Relaxed structures: P213 CoSi(111) on P42/mnm Ti2N(210)

2 cells of CoSi(111) on 2 of Ti2N(210), with [10-1] along [001]; the film is strained by +2.9% and −2.3% in the plane and +0.0% along its normal. The learned potential PET-MAD placed the film on the substrate, for up to three pairs of terminations. DFT then relaxed up to 6 Å on each side of the interface, with the rest of the substrate held and the rest of the film rigid, and the same atoms of each slab alone.

The interface (40 Co, 24 N, 40 Si and 48 Ti atoms), relaxed in r2SCAN+rVV10:
152
Lattice="6.0471 0 0 0 11.031 0 0 0 38.4" pbc="T T F"
N 1.512 3.309 6.528
N 4.535 3.309 6.528
Ti 1.512 1.462 7.014
Ti 4.536 1.462 7.014
N 3.023 0.145 7.121
N 6.046 0.145 7.121
Ti 0.002 7.246 7.057
Ti 3.026 7.246 7.057
Ti 0 4.208 7.252
Ti 3.023 4.208 7.252
Ti 1.512 9.789 7.604
Ti 4.535 9.789 7.604
N 1.513 7.786 8.242
N 4.537 7.786 8.242
Ti 1.512 5.871 9.104
Ti 4.536 5.871 9.104
Ti 0 0.576 9.225
Ti 3.024 0.576 9.225
N 0 4.44 9.344
N 3.024 4.44 9.344
Ti 0 8.296 9.599
Ti 3.024 8.296 9.599
Ti 1.511 3.054 9.742
Ti 4.534 3.054 9.742
N 1.512 1.106 10.528
N 4.536 1.106 10.528
Ti 1.512 10.184 11.211
Ti 4.536 10.184 11.211
Ti 3.023 5.006 11.362
Ti 6.046 5.006 11.362
N 0 8.825 11.587
N 3.024 8.825 11.587
Ti 0 1.552 11.83
Ti 3.024 1.552 11.83
Ti 1.512 7.479 12.036
Ti 4.535 7.479 12.036
N 1.512 5.516 12.69
N 4.535 5.516 12.69
Ti 1.512 3.552 13.345
Ti 4.535 3.552 13.345
Ti 0 9.402 13.573
Ti 3.027 9.402 13.581
N 0.001 2.203 13.804
N 3.023 2.199 13.797
Ti 3.014 5.994 14.024
Ti 6.044 5.994 14.025
Ti 1.512 0.823 14.164
Ti 4.539 0.827 14.157
N 1.538 9.883 14.885
N 4.529 9.883 14.87
Ti 1.493 7.93 15.716
Ti 4.509 7.921 15.697
Ti 3.013 2.697 15.81
Ti 6.034 2.719 15.835
N 6.021 6.55 16.022
N 2.997 6.557 16.022
Ti 0.008 10.424 16.101
Ti 3.066 10.447 16.18
Ti 4.508 5.169 16.343
Ti 1.488 5.171 16.354
N 1.458 3.216 17.163
N 4.525 3.244 17.155
Ti 1.572 1.226 17.965
Ti 4.614 1.266 17.979
N 0.108 10.817 18.017
Ti 2.951 6.868 18.12
Ti 5.952 6.942 18.083
N 3.158 10.839 18.223
Ti 2.974 3.844 18.335
Ti 1.585 9.496 18.421
Ti 4.676 9.484 18.425
Ti 5.994 3.708 18.626
Co 0.575 5.725 20.009
Co 3.434 0.192 20.099
Co 4.399 7.268 20.099
Co 1.309 1.807 20.198
Co 3.715 2.872 20.229
Co 0.591 8.447 20.218
Si 4.403 5.029 20.616
Si 5.284 1.333 20.764
Si 1.819 4.001 20.813
Si 2.292 6.893 20.791
Si 4.836 9.529 20.939
Si 1.302 10.59 20.898
Co 5.807 3.461 21.561
Co 2.773 8.968 21.57
Si 5.867 7.047 21.831
Si 2.815 1.591 21.863
Co 0.646 1.079 22.644
Co 3.465 3.871 22.576
Co 1.321 5.41 22.585
Co 3.697 6.59 22.595
Co 4.299 10.942 22.621
Co 0.416 9.335 22.657
Si 4.868 2.207 23.347
Si 1.298 3.221 23.358
Si 5.274 4.953 23.357
Si 1.867 7.696 23.359
Si 4.311 8.72 23.378
Si 2.227 10.466 23.395
Co 2.792 1.603 24.117
Co 5.83 7.109 24.106
Si 2.82 5.287 24.303
Si 5.825 10.803 24.327
Co 0.414 1.987 25.124
Co 4.318 3.598 25.125
Co 0.671 4.746 25.138
Co 3.439 7.493 25.125
Co 1.294 9.105 25.138
Co 3.692 10.259 25.15
Si 1.858 0.344 25.895
Si 4.312 1.385 25.902
Si 2.235 3.11 25.907
Si 4.881 5.859 25.895
Si 1.288 6.901 25.902
Si 5.258 8.625 25.907
Co 2.796 5.281 26.608
Co 5.819 10.797 26.608
Si 5.842 3.446 26.843
Si 2.818 8.961 26.843
Co 3.445 0.151 27.636
Co 1.296 1.748 27.635
Co 0.421 5.666 27.636
Co 4.32 7.264 27.635
Co 3.684 2.916 27.659
Co 0.66 8.431 27.659
Si 5.248 1.283 28.412
Si 1.862 4.023 28.415
Si 4.32 5.062 28.41
Si 2.225 6.798 28.412
Si 4.886 9.539 28.415
Si 1.296 10.577 28.41
Co 5.82 3.448 29.113
Co 2.797 8.963 29.113
Si 2.813 1.602 29.329
Si 5.836 7.118 29.329
Co 0.605 1.083 30.159
Co 3.484 3.896 30.188
Co 1.326 5.367 30.186
Co 3.628 6.599 30.159
Co 0.46 9.412 30.188
Co 4.35 10.882 30.186
Si 4.857 2.182 30.974
Si 1.327 3.185 30.954
Si 5.274 5.016 30.984
Si 1.833 7.698 30.974
Si 4.351 8.7 30.954
Si 2.25 10.531 30.984
Co 2.801 1.612 31.453
Co 5.825 7.127 31.453
Si 2.831 5.325 31.926
Si 5.854 10.84 31.926

The strained slab of P213 CoSi(111) alone (40 Co and 40 Si atoms), relaxed in r2SCAN+rVV10:
80
Lattice="6.0471 0 0 0 11.031 0 0 0 25.6" pbc="T T F"
Co 3.407 0.207 6.956
Co 1.361 1.653 6.964
Co 3.598 2.805 6.961
Co 0.384 5.723 6.956
Co 4.385 7.169 6.964
Co 0.574 8.321 6.961
Si 5.282 1.261 7.412
Si 1.77 3.983 7.356
Si 4.291 4.95 7.37
Si 2.259 6.777 7.412
Si 4.793 9.498 7.356
Si 1.267 10.465 7.37
Co 5.806 3.403 8.225
Co 2.782 8.919 8.225
Si 2.806 1.559 8.582
Si 5.829 7.075 8.582
Co 0.6 1.051 9.326
Co 3.451 3.826 9.286
Co 1.295 5.332 9.297
Co 3.623 6.566 9.326
Co 0.428 9.342 9.286
Co 4.319 10.847 9.297
Si 4.853 2.166 10.047
Si 1.28 3.172 10.04
Si 5.247 4.918 10.042
Si 1.829 7.681 10.047
Si 4.303 8.688 10.04
Si 2.224 10.434 10.042
Co 2.777 1.563 10.809
Co 5.8 7.079 10.809
Si 2.795 5.244 11.002
Si 5.819 10.76 11.002
Co 0.397 1.951 11.814
Co 4.297 3.56 11.817
Co 0.647 4.713 11.83
Co 3.42 7.466 11.814
Co 1.273 9.075 11.817
Co 3.67 10.228 11.83
Si 1.837 0.31 12.583
Si 4.292 1.351 12.591
Si 2.214 3.075 12.596
Si 4.861 5.825 12.583
Si 1.268 6.866 12.591
Si 5.238 8.591 12.596
Co 2.776 5.247 13.296
Co 5.799 10.762 13.296
Si 5.821 3.412 13.531
Si 2.798 8.927 13.531
Co 3.424 0.116 14.325
Co 1.276 1.714 14.324
Co 3.664 2.882 14.348
Co 0.401 5.632 14.325
Co 4.299 7.229 14.324
Co 0.64 8.397 14.348
Si 5.228 1.248 15.101
Si 1.842 3.989 15.104
Si 4.3 5.027 15.099
Si 2.205 6.764 15.101
Si 4.866 9.504 15.104
Si 1.276 10.543 15.099
Co 5.8 3.414 15.802
Co 2.776 8.929 15.802
Si 2.793 1.568 16.017
Si 5.816 7.083 16.017
Co 0.584 1.049 16.848
Co 3.608 6.564 16.848
Co 3.464 3.862 16.877
Co 1.306 5.332 16.874
Co 0.44 9.377 16.877
Co 4.329 10.848 16.874
Si 1.307 3.15 17.643
Si 4.331 8.666 17.643
Si 4.837 2.148 17.662
Si 5.254 4.982 17.673
Si 1.813 7.663 17.662
Si 2.23 10.497 17.673
Co 2.781 1.577 18.142
Co 5.805 7.093 18.142
Si 2.811 5.29 18.614
Si 5.834 10.806 18.614

The interface (40 Co, 24 N, 40 Si and 48 Ti atoms), relaxed in r2SCAN+rVV10:
152
Lattice="6.0471 0 0 0 11.031 0 0 0 38.4" pbc="T T F"
N 1.512 3.309 6.612
N 4.535 3.309 6.612
Ti 1.512 1.462 7.098
Ti 4.536 1.462 7.098
Ti 0.002 7.246 7.141
Ti 3.026 7.246 7.141
N 3.023 0.145 7.206
N 6.046 0.145 7.206
Ti 0 4.208 7.336
Ti 3.023 4.208 7.336
Ti 1.512 9.789 7.688
Ti 4.535 9.789 7.688
N 1.513 7.786 8.327
N 4.537 7.786 8.327
Ti 1.512 5.871 9.188
Ti 4.536 5.871 9.188
Ti 0 0.576 9.309
Ti 3.024 0.576 9.309
N 0 4.44 9.428
N 3.024 4.44 9.428
Ti 0 8.296 9.683
Ti 3.024 8.296 9.683
Ti 1.511 3.054 9.826
Ti 4.534 3.054 9.826
N 1.512 1.106 10.612
N 4.536 1.106 10.612
Ti 1.512 10.184 11.295
Ti 4.536 10.184 11.295
Ti 3.023 5.006 11.446
Ti 6.046 5.006 11.446
N 0 8.825 11.671
N 3.024 8.825 11.671
Ti 0 1.552 11.915
Ti 3.024 1.552 11.915
Ti 1.512 7.479 12.12
Ti 4.535 7.479 12.12
N 1.512 5.516 12.775
N 4.535 5.516 12.775
Ti 1.512 3.552 13.429
Ti 4.535 3.552 13.429
Ti 0.005 9.44 13.635
Ti 3.03 9.44 13.63
N 0.001 2.213 13.886
N 3.025 2.209 13.885
Ti 3.026 5.966 14.149
Ti 6.046 5.962 14.148
Ti 1.512 0.869 14.312
Ti 4.542 0.863 14.307
N 1.519 9.895 14.925
N 4.549 9.883 14.927
Ti 4.536 7.945 15.722
Ti 1.516 7.952 15.707
Ti 3.027 2.873 15.848
Ti 6.038 2.875 15.858
N 3.025 6.617 16.149
N 6.045 6.613 16.149
Ti 0.011 10.376 16.213
Ti 3.047 10.357 16.197
Ti 1.51 5.276 16.551
Ti 4.533 5.276 16.619
N 1.465 3.335 17.232
N 4.544 3.267 17.252
Ti 1.596 1.316 17.74
Ti 4.516 1.264 17.737
Ti 2.965 7.234 18.144
Ti 0.043 7.29 18.134
N 0.053 10.969 18.115
N 3.059 10.954 18.132
Ti 1.572 9.652 18.483
Ti 2.987 3.673 18.554
Ti 6.026 3.563 18.699
Ti 4.543 9.692 18.665
Si 4.545 5.636 19.251
Si 0.115 0.714 19.754
Co 0.988 6.423 20.341
Co 1.716 2.196 20.446
Co 4.737 7.641 20.436
Co 0.77 9.217 20.548
Co 4.099 1.003 20.565
Co 4.022 3.799 20.64
Si 2.636 8.03 20.994
Si 1.792 4.392 21.076
Si 2.229 10.916 21.156
Si 5.724 2.609 21.331
Si 4.723 9.869 21.264
Si 5.358 5.407 21.423
Co 3.237 5.97 21.934
Co 0.204 0.424 22.027
Si 3.238 2.293 22.208
Si 0.223 7.722 22.172
Co 3.873 0.036 23.01
Co 1.121 2.79 23.04
Co 0.884 5.545 22.992
Co 4.089 8.298 22.954
Co 1.726 9.476 22.962
Co 4.768 3.963 23.086
Si 2.289 7.201 23.734
Si 1.738 0.634 23.778
Si 5.319 1.677 23.788
Si 2.678 4.43 23.761
Si 4.74 6.179 23.779
Si 5.691 9.919 23.767
Co 3.236 2.255 24.493
Co 0.205 7.774 24.466
Si 0.256 4.096 24.725
Si 3.242 9.594 24.686
Co 4.76 0.278 25.528
Co 0.856 1.865 25.526
Co 4.129 4.617 25.543
Co 1.737 5.794 25.528
Co 3.879 7.38 25.526
Co 1.106 10.132 25.543
Si 2.673 0.747 26.302
Si 4.751 2.472 26.296
Si 2.297 3.513 26.289
Si 5.697 6.263 26.302
Si 1.727 7.987 26.296
Si 5.32 9.028 26.289
Co 0.212 4.091 26.98
Co 3.236 9.606 26.98
Si 0.234 0.41 27.238
Si 3.258 5.926 27.238
Co 4.124 0.944 28.041
Co 1.736 2.11 28.02
Co 3.882 3.706 28.018
Co 1.101 6.46 28.041
Co 4.76 7.625 28.02
Co 0.858 9.222 28.018
Si 5.69 2.582 28.82
Si 1.726 4.306 28.827
Si 5.333 5.338 28.823
Si 2.667 8.098 28.82
Si 4.75 9.822 28.827
Si 2.31 10.854 28.823
Co 0.216 0.41 29.492
Co 3.24 5.926 29.492
Si 3.254 2.249 29.723
Si 0.231 7.764 29.723
Co 3.93 0.002 30.541
Co 1.07 2.749 30.524
Co 4.758 3.978 30.535
Co 0.906 5.518 30.541
Co 4.094 8.264 30.524
Co 1.734 9.494 30.535
Si 1.803 0.626 31.32
Si 5.302 1.73 31.346
Si 2.634 4.323 31.348
Si 4.826 6.142 31.32
Si 2.278 7.245 31.346
Si 5.657 9.839 31.348
Co 3.235 2.231 31.851
Co 0.212 7.746 31.851

The strained slab of P213 CoSi(111) alone (40 Co and 40 Si atoms), relaxed in r2SCAN+rVV10:
80
Lattice="6.0471 0 0 0 11.031 0 0 0 25.6" pbc="T T F"
Si 0.241 0.405 6.705
Si 3.265 5.921 6.705
Co 4.149 0.985 7.587
Co 1.789 2.09 7.582
Co 3.849 3.696 7.556
Co 1.125 6.5 7.587
Co 4.812 7.605 7.582
Co 0.825 9.211 7.556
Si 5.734 2.59 8.101
Si 1.722 4.348 8.079
Si 5.306 5.346 8.067
Si 2.71 8.105 8.101
Si 4.746 9.864 8.079
Si 2.283 10.861 8.067
Co 0.217 0.42 9.002
Co 3.24 5.936 9.002
Si 3.282 2.269 9.223
Si 0.259 7.784 9.223
Co 3.917 0.02 9.963
Co 1.096 2.787 9.991
Co 4.784 3.991 9.964
Co 0.893 5.535 9.963
Co 4.119 8.302 9.991
Co 1.76 9.507 9.964
Si 1.761 0.648 10.745
Si 5.333 1.686 10.746
Si 2.686 4.419 10.747
Si 4.785 6.163 10.745
Si 2.309 7.202 10.746
Si 5.709 9.935 10.747
Co 3.251 2.265 11.465
Co 0.227 7.78 11.465
Si 0.243 4.097 11.676
Si 3.267 9.613 11.676
Co 4.774 0.283 12.507
Co 0.87 1.869 12.504
Co 4.143 4.622 12.521
Co 1.75 5.798 12.507
Co 3.893 7.385 12.504
Co 1.119 10.137 12.521
Si 2.687 0.752 13.28
Si 4.765 2.476 13.275
Si 2.31 3.518 13.268
Si 5.711 6.267 13.28
Si 1.741 7.992 13.275
Si 5.334 9.033 13.268
Co 0.226 4.096 13.959
Co 3.25 9.611 13.959
Si 0.248 0.415 14.217
Si 3.272 5.93 14.217
Co 4.138 0.949 15.02
Co 1.75 2.114 14.999
Co 3.895 3.711 14.997
Co 1.114 6.464 15.02
Co 4.774 7.63 14.999
Co 0.872 9.226 14.997
Si 5.704 2.587 15.799
Si 1.74 4.311 15.805
Si 5.347 5.343 15.802
Si 2.68 8.102 15.799
Si 4.763 9.827 15.805
Si 2.324 10.858 15.802
Co 0.23 0.415 16.47
Co 3.253 5.93 16.47
Si 3.268 2.254 16.702
Si 0.245 7.769 16.702
Co 3.944 0.007 17.52
Co 1.084 2.754 17.503
Co 4.771 3.983 17.514
Co 0.92 5.523 17.52
Co 4.107 8.269 17.503
Co 1.748 9.498 17.514
Si 1.816 0.631 18.299
Si 5.316 1.734 18.325
Si 2.648 4.328 18.326
Si 4.84 6.147 18.299
Si 2.292 7.25 18.325
Si 5.671 9.844 18.326
Co 3.249 2.235 18.829
Co 0.226 7.751 18.829

The interface (40 Co, 24 N, 40 Si and 48 Ti atoms), relaxed in r2SCAN+rVV10:
152
Lattice="6.0471 0 0 0 11.031 0 0 0 38.4" pbc="T T F"
Ti 0.002 2.795 6.781
Ti 3.026 2.795 6.781
Ti 1.512 8.176 6.791
Ti 4.536 8.176 6.791
N 3.02 6.832 6.856
N 6.044 6.832 6.856
Ti 3.023 10.81 7.091
Ti 6.046 10.81 7.091
Ti 1.51 5.409 7.32
Ti 4.534 5.409 7.32
N 1.513 3.372 7.957
N 4.536 3.372 7.957
Ti 1.513 1.441 8.82
Ti 4.536 1.441 8.82
Ti 3.022 7.179 8.966
Ti 6.046 7.179 8.966
N 0 0.028 9.126
N 3.024 0.028 9.126
Ti -0.001 3.896 9.313
Ti 3.023 3.896 9.313
Ti 1.512 9.665 9.422
Ti 4.536 9.665 9.422
N 1.512 7.725 10.262
N 4.536 7.725 10.262
Ti 1.511 5.768 10.942
Ti 4.535 5.768 10.942
Ti 0 0.595 11.107
Ti 3.023 0.595 11.107
N 3.023 4.404 11.323
N 6.046 4.404 11.323
Ti 0 8.17 11.563
Ti 3.024 8.17 11.563
Ti 1.512 3.066 11.768
Ti 4.535 3.066 11.768
N 1.512 1.103 12.423
N 4.535 1.103 12.423
Ti 1.512 10.171 13.077
Ti 4.535 10.171 13.077
Ti 0 5.067 13.283
Ti 3.024 5.067 13.283
N 0.008 8.841 13.512
N 3.029 8.838 13.509
Ti 6.031 1.62 13.749
Ti 3.007 1.631 13.753
Ti 1.523 7.467 13.859
Ti 4.546 7.467 13.858
N 1.55 5.513 14.615
N 4.536 5.504 14.608
Ti 0.007 9.335 15.527
Ti 3.054 9.321 15.513
Ti 4.472 3.545 15.561
Ti 1.433 3.588 15.625
N 5.985 2.127 15.767
N 2.944 2.161 15.807
Ti 0.041 6.12 15.794
Ti 3.089 6.146 15.864
Ti 1.474 0.69 15.971
Ti 4.481 0.704 15.974
N 1.505 9.86 16.87
N 4.575 9.87 16.857
N 0.214 6.537 17.713
Ti 1.675 7.974 17.66
Ti 5.921 2.209 17.838
Ti 4.703 7.978 17.753
Ti 2.751 2.308 17.941
N 1.236 3.59 17.885
N 3.35 6.526 17.929
N 4.347 3.297 17.992
Ti 4.856 5.147 18.149
Ti 3.039 10.482 18.056
Ti 1.743 5.381 18.186
Ti 0.003 10.376 18.273
Co 3.561 6.736 19.846
Co 0.68 1.176 19.882
Co 4.467 2.781 19.911
Co 0.75 3.881 19.898
Co 1.423 8.31 19.945
Co 3.833 9.408 19.946
Si 4.525 0.521 20.344
Si 2.411 2.34 20.643
Si 5.4 7.866 20.556
Si 1.948 10.502 20.564
Si 4.964 5.009 20.669
Si 1.446 6.071 20.669
Co 5.938 9.994 21.314
Co 2.913 4.466 21.359
Si 5.985 2.576 21.583
Si 2.951 8.137 21.607
Co 3.596 10.404 22.322
Co 1.448 0.909 22.365
Co 3.836 2.102 22.381
Co 0.547 4.831 22.371
Co 4.444 6.447 22.361
Co 0.787 7.615 22.407
Si 5.401 0.462 23.112
Si 2.001 3.209 23.136
Si 4.448 4.239 23.14
Si 2.364 5.972 23.149
Si 5.005 8.746 23.104
Si 1.435 9.752 23.115
Co 5.965 2.625 23.859
Co 2.93 8.142 23.867
Si 2.96 0.787 24.064
Si 5.963 6.308 24.075
Co 0.805 0.26 24.891
Co 3.575 3.002 24.885
Co 1.429 4.623 24.89
Co 3.83 5.77 24.904
Co 0.55 8.528 24.881
Co 4.453 10.138 24.879
Si 5.017 1.369 25.65
Si 1.994 6.885 25.65
Si 1.424 2.411 25.657
Si 5.394 4.135 25.663
Si 4.448 7.926 25.657
Si 2.37 9.65 25.663
Co 2.932 0.791 26.363
Co 5.955 6.306 26.363
Si 2.954 4.471 26.598
Si 5.977 9.987 26.598
Co 0.557 1.176 27.391
Co 4.455 2.774 27.39
Co 0.796 3.941 27.414
Co 3.58 6.692 27.391
Co 1.432 8.289 27.39
Co 3.82 9.457 27.414
Si 4.456 0.572 28.165
Si 2.361 2.308 28.167
Si 5.022 5.049 28.17
Si 1.432 6.087 28.165
Si 5.384 7.824 28.167
Si 1.998 10.564 28.17
Co 2.933 4.473 28.868
Co 5.956 9.989 28.868
Si 5.972 2.628 29.084
Si 2.949 8.143 29.084
Co 1.462 0.877 29.941
Co 3.764 2.108 29.914
Co 0.596 4.921 29.944
Co 4.485 6.392 29.941
Co 0.74 7.624 29.914
Co 3.62 10.437 29.944
Si 5.41 0.526 30.739
Si 1.969 3.207 30.729
Si 4.487 4.21 30.709
Si 2.386 6.041 30.739
Si 4.993 8.723 30.729
Si 1.463 9.726 30.709
Co 5.961 2.637 31.208
Co 2.937 8.153 31.208
Si 2.967 0.834 31.681
Si 5.99 6.35 31.681
